Relaxed structures from a DFT study of NH adsorbed on Rh(111) precovered with 4.0 C per nm²

They can include metastable forms and reference structures, such as a clean host or a free molecule. Learned potentials proposed many of the starting structures, and made any amorphous part.

A slab (C4HNRh64), relaxed in rev-vdW-DF2 with the first 32 atoms held:
70
Lattice="10.7803 0 0 -5.3901 9.336 0 0 0 22.5" pbc="T T F"
Rh 0 1.556 6
Rh 2.695 1.556 6
Rh 5.39 1.556 6
Rh 8.085 1.556 6
Rh -1.347 3.89 6
Rh 1.347 3.89 6
Rh 4.043 3.89 6
Rh 6.738 3.89 6
Rh -2.695 6.224 6
Rh 0 6.224 6
Rh 2.695 6.224 6
Rh 5.39 6.224 6
Rh -4.043 8.558 6
Rh -1.348 8.558 6
Rh 1.348 8.558 6
Rh 4.043 8.558 6
Rh 1.347 0.778 8.2
Rh 4.043 0.778 8.2
Rh 6.738 0.778 8.2
Rh 9.433 0.778 8.2
Rh 0 3.112 8.2
Rh 2.695 3.112 8.2
Rh 5.39 3.112 8.2
Rh 8.085 3.112 8.2
Rh -1.347 5.446 8.2
Rh 1.347 5.446 8.2
Rh 4.043 5.446 8.2
Rh 6.738 5.446 8.2
Rh -2.695 7.78 8.2
Rh 0 7.78 8.2
Rh 2.695 7.78 8.2
Rh 5.39 7.78 8.2
Rh 4.041 2.336 10.344
Rh 6.735 7.003 10.344
Rh 5.392 0.006 10.369
Rh 8.085 0.013 10.365
Rh 10.772 0.002 10.366
Rh -1.345 2.333 10.4
Rh 1.341 2.34 10.366
Rh 6.732 2.335 10.373
Rh -2.699 4.673 10.373
Rh -0.012 4.662 10.365
Rh 2.692 4.664 10.373
Rh 5.405 4.659 10.388
Rh -1.352 6.997 10.369
Rh 1.364 6.993 10.375
Rh 4.045 7.007 10.373
Rh -2.682 9.328 10.382
Rh 0.054 1.525 12.538
Rh 2.72 6.21 12.54
Rh -1.325 8.545 12.535
Rh 2.637 1.528 12.619
Rh 5.382 1.522 12.597
Rh 1.378 3.869 12.597
Rh 4.046 3.949 12.61
Rh 6.739 3.889 12.605
Rh -2.669 6.248 12.597
Rh 5.341 6.191 12.61
Rh 0 6.291 12.608
Rh 1.29 8.524 12.608
Rh 4.076 8.542 12.597
Rh -4.048 8.623 12.619
Rh 8.082 1.571 12.756
Rh -1.362 3.886 12.756
C 4.033 2.336 13.617
C 6.731 7.009 13.617
C 0.11 4.739 13.66
C 2.689 9.206 13.66
N 7.987 3.169 13.916
H 7.936 3.198 14.941

A slab (C4HNRh64), relaxed in rev-vdW-DF2 with the first 32 atoms held:
70
Lattice="10.7803 0 0 -5.3901 9.336 0 0 0 22.5" pbc="T T F"
Rh 0 1.556 6
Rh 2.695 1.556 6
Rh 5.39 1.556 6
Rh 8.085 1.556 6
Rh -1.347 3.89 6
Rh 1.347 3.89 6
Rh 4.043 3.89 6
Rh 6.738 3.89 6
Rh -2.695 6.224 6
Rh 0 6.224 6
Rh 2.695 6.224 6
Rh 5.39 6.224 6
Rh -4.043 8.558 6
Rh -1.348 8.558 6
Rh 1.348 8.558 6
Rh 4.043 8.558 6
Rh 1.347 0.778 8.2
Rh 4.043 0.778 8.2
Rh 6.738 0.778 8.2
Rh 9.433 0.778 8.2
Rh 0 3.112 8.2
Rh 2.695 3.112 8.2
Rh 5.39 3.112 8.2
Rh 8.085 3.112 8.2
Rh -1.347 5.446 8.2
Rh 1.347 5.446 8.2
Rh 4.043 5.446 8.2
Rh 6.738 5.446 8.2
Rh -2.695 7.78 8.2
Rh 0 7.78 8.2
Rh 2.695 7.78 8.2
Rh 5.39 7.78 8.2
Rh 6.739 2.334 10.347
Rh -0.005 4.669 10.343
Rh 5.397 0.003 10.37
Rh 8.082 0.007 10.355
Rh -1.344 2.345 10.371
Rh 1.337 2.337 10.366
Rh 4.041 2.34 10.375
Rh -2.693 4.665 10.383
Rh 2.695 4.674 10.37
Rh 5.402 4.659 10.371
Rh -4.048 7.011 10.357
Rh -1.362 7.003 10.365
Rh 1.345 6.995 10.36
Rh 4.049 7.011 10.358
Rh -2.699 9.332 10.389
Rh 5.389 9.334 10.39
Rh 3.993 3.906 12.536
Rh -1.276 8.558 12.538
Rh 5.325 1.501 12.602
Rh 8.122 1.54 12.613
Rh -1.365 3.853 12.593
Rh 1.401 3.888 12.59
Rh 6.72 3.913 12.606
Rh -2.666 6.212 12.594
Rh 2.723 6.217 12.629
Rh 5.338 6.164 12.607
Rh -0.031 6.275 12.605
Rh 1.321 8.518 12.63
Rh 3.965 8.556 12.604
Rh -0.055 1.513 12.656
Rh 2.743 1.584 12.679
Rh -4.044 8.558 12.761
C 6.71 2.319 13.604
C 0.009 4.672 13.6
C 1.349 0.901 13.734
C 6.718 6.858 13.661
N 2.665 7.761 13.854
H 2.674 7.772 14.881

A slab (C4HNRh64), relaxed in rev-vdW-DF2 with the first 32 atoms held:
70
Lattice="10.7803 0 0 -5.3901 9.336 0 0 0 22.5" pbc="T T F"
Rh 0 1.556 6
Rh 2.695 1.556 6
Rh 5.39 1.556 6
Rh 8.085 1.556 6
Rh -1.347 3.89 6
Rh 1.347 3.89 6
Rh 4.043 3.89 6
Rh 6.738 3.89 6
Rh -2.695 6.224 6
Rh 0 6.224 6
Rh 2.695 6.224 6
Rh 5.39 6.224 6
Rh -4.043 8.558 6
Rh -1.348 8.558 6
Rh 1.348 8.558 6
Rh 4.043 8.558 6
Rh 1.347 0.778 8.2
Rh 4.043 0.778 8.2
Rh 6.738 0.778 8.2
Rh 9.433 0.778 8.2
Rh 0 3.112 8.2
Rh 2.695 3.112 8.2
Rh 5.39 3.112 8.2
Rh 8.085 3.112 8.2
Rh -1.347 5.446 8.2
Rh 1.347 5.446 8.2
Rh 4.043 5.446 8.2
Rh 6.738 5.446 8.2
Rh -2.695 7.78 8.2
Rh 0 7.78 8.2
Rh 2.695 7.78 8.2
Rh 5.39 7.78 8.2
Rh -0.005 4.675 10.344
Rh -4.043 7.003 10.345
Rh 5.398 0.002 10.377
Rh 8.07 0.004 10.375
Rh -1.347 2.344 10.366
Rh 1.343 2.337 10.362
Rh 4.052 2.328 10.388
Rh 6.73 2.326 10.357
Rh -2.695 4.67 10.38
Rh 2.694 4.677 10.373
Rh 5.395 4.662 10.371
Rh -1.348 7.003 10.377
Rh 1.345 6.997 10.382
Rh 4.045 7.009 10.356
Rh -2.692 9.335 10.374
Rh 5.382 9.328 10.372
Rh -0.005 1.514 12.538
Rh 2.65 1.59 12.545
Rh 3.997 3.916 12.547
Rh 8.155 1.567 12.605
Rh -1.365 3.862 12.605
Rh 1.419 3.859 12.602
Rh 6.73 3.96 12.588
Rh -2.687 6.224 12.606
Rh -0.019 6.243 12.605
Rh 2.742 6.218 12.627
Rh 5.351 6.187 12.614
Rh -1.424 8.537 12.587
Rh -4.068 8.641 12.611
Rh 4.043 8.592 12.631
Rh 5.356 1.583 12.723
Rh 1.366 8.511 12.747
C 6.859 2.441 13.638
C 0.021 4.654 13.607
C 6.711 7.026 13.616
C -0.128 9.249 13.68
N 2.8 7.732 13.881
H 2.829 7.715 14.908

A slab (C4HNRh64), relaxed in rev-vdW-DF2 with the first 32 atoms held:
70
Lattice="10.7803 0 0 -5.3901 9.336 0 0 0 22.5" pbc="T T F"
Rh 0 1.556 6
Rh 2.695 1.556 6
Rh 5.39 1.556 6
Rh 8.085 1.556 6
Rh -1.347 3.89 6
Rh 1.347 3.89 6
Rh 4.043 3.89 6
Rh 6.738 3.89 6
Rh -2.695 6.224 6
Rh 0 6.224 6
Rh 2.695 6.224 6
Rh 5.39 6.224 6
Rh -4.043 8.558 6
Rh -1.348 8.558 6
Rh 1.348 8.558 6
Rh 4.043 8.558 6
Rh 1.347 0.778 8.2
Rh 4.043 0.778 8.2
Rh 6.738 0.778 8.2
Rh 9.433 0.778 8.2
Rh 0 3.112 8.2
Rh 2.695 3.112 8.2
Rh 5.39 3.112 8.2
Rh 8.085 3.112 8.2
Rh -1.347 5.446 8.2
Rh 1.347 5.446 8.2
Rh 4.043 5.446 8.2
Rh 6.738 5.446 8.2
Rh -2.695 7.78 8.2
Rh 0 7.78 8.2
Rh 2.695 7.78 8.2
Rh 5.39 7.78 8.2
Rh 1.346 2.336 10.348
Rh 0.006 0.007 10.358
Rh -1.352 2.344 10.374
Rh 4.044 2.336 10.386
Rh 6.732 2.328 10.357
Rh -2.683 4.658 10.368
Rh -0.001 4.68 10.396
Rh 2.694 4.657 10.364
Rh 5.384 4.666 10.376
Rh -4.04 7.008 10.358
Rh -1.345 7.008 10.358
Rh 1.337 7.001 10.354
Rh 4.035 7.009 10.363
Rh -2.704 9.332 10.381
Rh 0.01 9.318 10.393
Rh 2.693 9.328 10.382
Rh -1.362 3.894 12.514
Rh 4.058 3.928 12.529
Rh 2.723 1.536 12.611
Rh 5.337 1.537 12.63
Rh 8.135 1.526 12.621
Rh -0.055 1.563 12.609
Rh 1.355 3.932 12.597
Rh 6.72 3.954 12.614
Rh -2.757 6.176 12.597
Rh 2.752 6.173 12.597
Rh -4.07 8.546 12.617
Rh -1.394 8.621 12.61
Rh 1.385 8.602 12.602
Rh 4.07 8.581 12.625
Rh -0.019 6.215 12.732
Rh 5.374 6.215 12.653
C 1.33 2.349 13.619
C 6.74 2.347 13.61
C 1.486 7.045 13.643
C -1.518 7.055 13.659
N 5.388 7.785 13.859
H 5.405 7.811 14.886

A slab (C4Rh64), relaxed in rev-vdW-DF2 with the first 32 atoms held:
68
Lattice="10.7803 0 0 -5.3901 9.336 0 0 0 22.5" pbc="T T F"
Rh 0 1.556 6
Rh 2.695 1.556 6
Rh 5.39 1.556 6
Rh 8.085 1.556 6
Rh -1.347 3.89 6
Rh 1.347 3.89 6
Rh 4.043 3.89 6
Rh 6.738 3.89 6
Rh -2.695 6.224 6
Rh 0 6.224 6
Rh 2.695 6.224 6
Rh 5.39 6.224 6
Rh -4.043 8.558 6
Rh -1.348 8.558 6
Rh 1.348 8.558 6
Rh 4.043 8.558 6
Rh 1.347 0.778 8.2
Rh 4.043 0.778 8.2
Rh 6.738 0.778 8.2
Rh 9.433 0.778 8.2
Rh 0 3.112 8.2
Rh 2.695 3.112 8.2
Rh 5.39 3.112 8.2
Rh 8.085 3.112 8.2
Rh -1.347 5.446 8.2
Rh 1.347 5.446 8.2
Rh 4.043 5.446 8.2
Rh 6.738 5.446 8.2
Rh -2.695 7.78 8.2
Rh 0 7.78 8.2
Rh 2.695 7.78 8.2
Rh 5.39 7.78 8.2
Rh -0.011 4.668 10.347
Rh 0.005 0.001 10.378
Rh 5.387 0.007 10.36
Rh 8.084 0.01 10.355
Rh -1.344 2.346 10.377
Rh 1.334 2.338 10.367
Rh 4.038 2.341 10.373
Rh 6.737 2.34 10.351
Rh -2.693 4.664 10.386
Rh 2.692 4.666 10.361
Rh 5.402 4.661 10.373
Rh -4.043 7.008 10.362
Rh -1.364 7.003 10.369
Rh 1.34 6.996 10.357
Rh 4.051 7.008 10.361
Rh -2.704 9.331 10.389
Rh 3.992 3.904 12.534
Rh 2.711 6.243 12.53
Rh 1.347 8.517 12.523
Rh 3.951 8.541 12.526
Rh -1.28 8.561 12.536
Rh 5.325 1.502 12.6
Rh 8.133 1.498 12.61
Rh -1.366 3.859 12.602
Rh 1.403 3.884 12.595
Rh 6.722 3.916 12.613
Rh -2.664 6.213 12.603
Rh 5.297 6.181 12.604
Rh -0.001 6.303 12.606
Rh -0.056 1.524 12.669
Rh 2.744 1.585 12.68
Rh -4.047 8.557 12.771
C 6.719 2.309 13.584
C 0.02 4.686 13.589
C 6.704 6.852 13.648
C 1.349 0.9 13.732
